Relaxed point defects in CoRu2W (Cmcm)

Each is one defect in a periodic cell, named by the atoms that it adds and removes. Nearby atoms may have rearranged, and its site needn't be the most stable one. Unless it was free, the lattice is the bulk crystal's, which may come from another functional.

Cu in place of one W atom (Co16CuRu32W15, net moment 1.8 μB), relaxed in r2SCAN:
64
Lattice="2.6825 4.6033 -8.5535 -2.6825 -4.6033 -8.5535 -5.3659 9.2072 0" pbc="T T T"
Ru -1.302 0.774 -13.894
W 0.003 3.047 -13.9
Co -2.684 3.08 -13.904
Ru -3.992 5.377 -13.895
Ru -1.333 5.413 -13.915
Co -5.368 7.685 -13.886
W -2.698 7.664 -13.896
Ru -4.053 9.989 -13.89
W -2.679 1.557 -11.816
Ru -3.991 3.828 -11.756
Ru -1.377 3.846 -11.781
Co -2.67 6.124 -11.774
W -5.363 6.16 -11.762
Ru -4.051 8.436 -11.753
Ru -1.303 -0.762 -11.727
Co 0 1.527 -11.733
W -2.679 -1.556 -9.62
Ru -4.015 0.81 -9.604
Ru -1.342 0.807 -9.602
Co -2.677 3.049 -9.621
W -5.381 3.061 -9.623
W 0.021 3.065 -9.625
Ru -6.736 5.385 -9.629
Ru -3.99 5.379 -9.614
Ru -1.367 5.382 -9.61
Ru 1.38 5.378 -9.625
Co -5.363 7.682 -9.613
W -2.684 7.655 -9.618
Co -0.001 7.684 -9.615
Ru -4.049 9.987 -9.618
Ru -1.309 9.98 -9.624
Co -2.686 12.289 -9.633
Co -2.675 -3.082 -7.483
Ru -4.057 -0.761 -7.483
Ru -1.301 -0.766 -7.483
Co -5.39 1.511 -7.483
Cu -2.678 1.544 -7.483
Co 0.039 1.519 -7.483
Ru -6.742 3.841 -7.483
Ru -3.97 3.802 -7.483
Ru -1.38 3.803 -7.483
Ru 1.387 3.832 -7.483
W -5.378 6.146 -7.483
Co -2.677 6.121 -7.483
W 0.025 6.15 -7.483
Ru -4.049 8.427 -7.483
Ru -1.312 8.421 -7.483
W -2.674 10.759 -7.483
Ru -1.341 0.807 -5.364
Ru -3.99 5.38 -5.352
Ru -1.367 5.382 -5.356
Co -5.363 7.682 -5.353
Co -2.678 3.049 -5.344
W 0.021 3.065 -5.34
W -2.684 7.655 -5.348
Ru -4.049 9.987 -5.348
Ru -1.303 -0.762 -3.239
Co 0 1.527 -3.233
W -2.68 1.557 -3.15
Ru -3.992 3.828 -3.21
Ru -1.377 3.846 -3.185
Co -2.67 6.124 -3.192
W -5.362 6.16 -3.204
Ru -4.052 8.435 -3.213

Cu in place of one Co atom (Co15CuRu32W16, net moment 1 μB), relaxed in r2SCAN:
64
Lattice="2.6825 4.6033 -8.5535 -2.6825 -4.6033 -8.5535 -5.3659 9.2072 0" pbc="T T T"
Ru -1.304 0.776 -13.889
Co -2.683 3.085 -13.897
Ru -3.99 5.38 -13.9
Ru -1.37 5.38 -13.9
Co -5.363 7.687 -13.902
W -2.681 7.659 -13.897
Ru -4.053 9.986 -13.886
W 0.003 3.073 -13.845
Ru -1.305 -0.767 -11.768
W -2.678 1.553 -11.758
Ru -3.991 3.83 -11.759
Ru -1.372 3.836 -11.753
Co -2.677 6.132 -11.763
W -5.358 6.159 -11.761
Ru -4.05 8.441 -11.763
Co 0.007 1.53 -11.749
W -2.68 -1.531 -9.674
Ru -4.052 0.777 -9.619
Ru -1.305 0.773 -9.621
W -5.363 3.056 -9.622
Co -2.683 3.08 -9.621
W 0 3.054 -9.616
Ru -6.736 5.382 -9.633
Ru -3.985 5.38 -9.623
Ru -1.373 5.384 -9.621
Ru 1.379 5.38 -9.631
Co -5.363 7.688 -9.626
W -2.683 7.664 -9.624
Co 0 7.688 -9.622
Ru -4.05 9.987 -9.621
Ru -1.307 9.983 -9.62
Co -2.68 12.29 -9.617
Cu -2.676 -3.084 -7.483
Ru -4.052 -0.78 -7.483
Ru -1.307 -0.782 -7.483
Co -5.355 1.52 -7.483
W -2.676 1.543 -7.483
Co 0 1.519 -7.483
Ru -6.723 3.82 -7.483
Ru -3.985 3.825 -7.483
Ru -1.375 3.828 -7.483
Ru 1.367 3.815 -7.483
W -5.324 6.147 -7.483
Co -2.677 6.13 -7.483
W -0.029 6.146 -7.483
Ru -4.051 8.434 -7.483
Ru -1.309 8.429 -7.483
W -2.678 10.759 -7.483
Ru -1.305 0.773 -5.345
Co -2.683 3.08 -5.345
W 0 3.054 -5.35
Ru -3.984 5.38 -5.342
Ru -1.373 5.384 -5.345
Co -5.363 7.688 -5.339
W -2.683 7.664 -5.342
Ru -4.05 9.987 -5.345
Ru -1.305 -0.767 -3.197
Co 0.007 1.53 -3.217
W -2.678 1.553 -3.208
Ru -3.991 3.83 -3.207
Ru -1.372 3.836 -3.213
Co -2.677 6.132 -3.203
W -5.358 6.159 -3.204
Ru -4.05 8.441 -3.203

Cu in place of one Ru atom (Co16CuRu31W16, net moment 1.4 μB), relaxed in r2SCAN:
64
Lattice="2.6825 4.6033 -8.5535 -2.6825 -4.6033 -8.5535 -5.3659 9.2072 0" pbc="T T T"
Ru -1.302 0.779 -13.901
Co -2.68 3.083 -13.898
W -0.006 3.062 -13.858
Ru -3.986 5.38 -13.896
Ru -1.374 5.382 -13.897
Co -5.36 7.688 -13.9
W -2.684 7.662 -13.896
Ru -4.053 9.987 -13.894
Ru -1.306 -0.781 -11.765
W -2.676 1.549 -11.752
Ru -3.989 3.829 -11.759
Ru -1.371 3.83 -11.761
Co -2.674 6.13 -11.757
W -5.358 6.154 -11.767
Ru -4.054 8.436 -11.759
Co -0.002 1.523 -11.748
W -2.688 -1.541 -9.661
Ru -4.057 0.779 -9.622
Ru -1.305 0.764 -9.615
W -5.366 3.059 -9.624
Co -2.686 3.084 -9.619
W 0.001 3.059 -9.616
Ru -6.736 5.383 -9.626
Ru -3.989 5.381 -9.62
Ru -1.367 5.384 -9.62
Ru 1.381 5.382 -9.619
Co -5.374 7.694 -9.606
W -2.677 7.663 -9.62
Co 0.002 7.686 -9.621
Ru -4.048 9.989 -9.617
Ru -1.303 9.983 -9.623
Co -2.678 12.291 -9.619
Co -2.668 -3.059 -7.483
Ru -4.023 -0.773 -7.483
Cu -1.31 -0.771 -7.483
Co -5.356 1.529 -7.483
Co -0.015 1.519 -7.483
W -2.675 1.556 -7.483
Ru -6.734 3.837 -7.483
Ru -3.994 3.829 -7.483
Ru -1.374 3.832 -7.483
Ru 1.376 3.823 -7.483
W -5.341 6.149 -7.483
Co -2.672 6.122 -7.483
W 0.006 6.152 -7.483
Ru -4.069 8.427 -7.483
Ru -1.302 8.423 -7.483
W -2.669 10.757 -7.483
Ru -1.305 0.764 -5.351
Co -5.374 7.694 -5.36
Co -2.686 3.084 -5.346
W 0.001 3.059 -5.349
Ru -3.989 5.381 -5.346
Ru -1.366 5.384 -5.346
W -2.678 7.663 -5.346
Ru -4.048 9.989 -5.349
Ru -1.306 -0.781 -3.201
W -2.676 1.549 -3.214
Co -0.002 1.523 -3.217
Ru -3.989 3.829 -3.206
Ru -1.371 3.83 -3.204
Co -2.674 6.13 -3.209
W -5.358 6.154 -3.199
Ru -4.054 8.436 -3.207
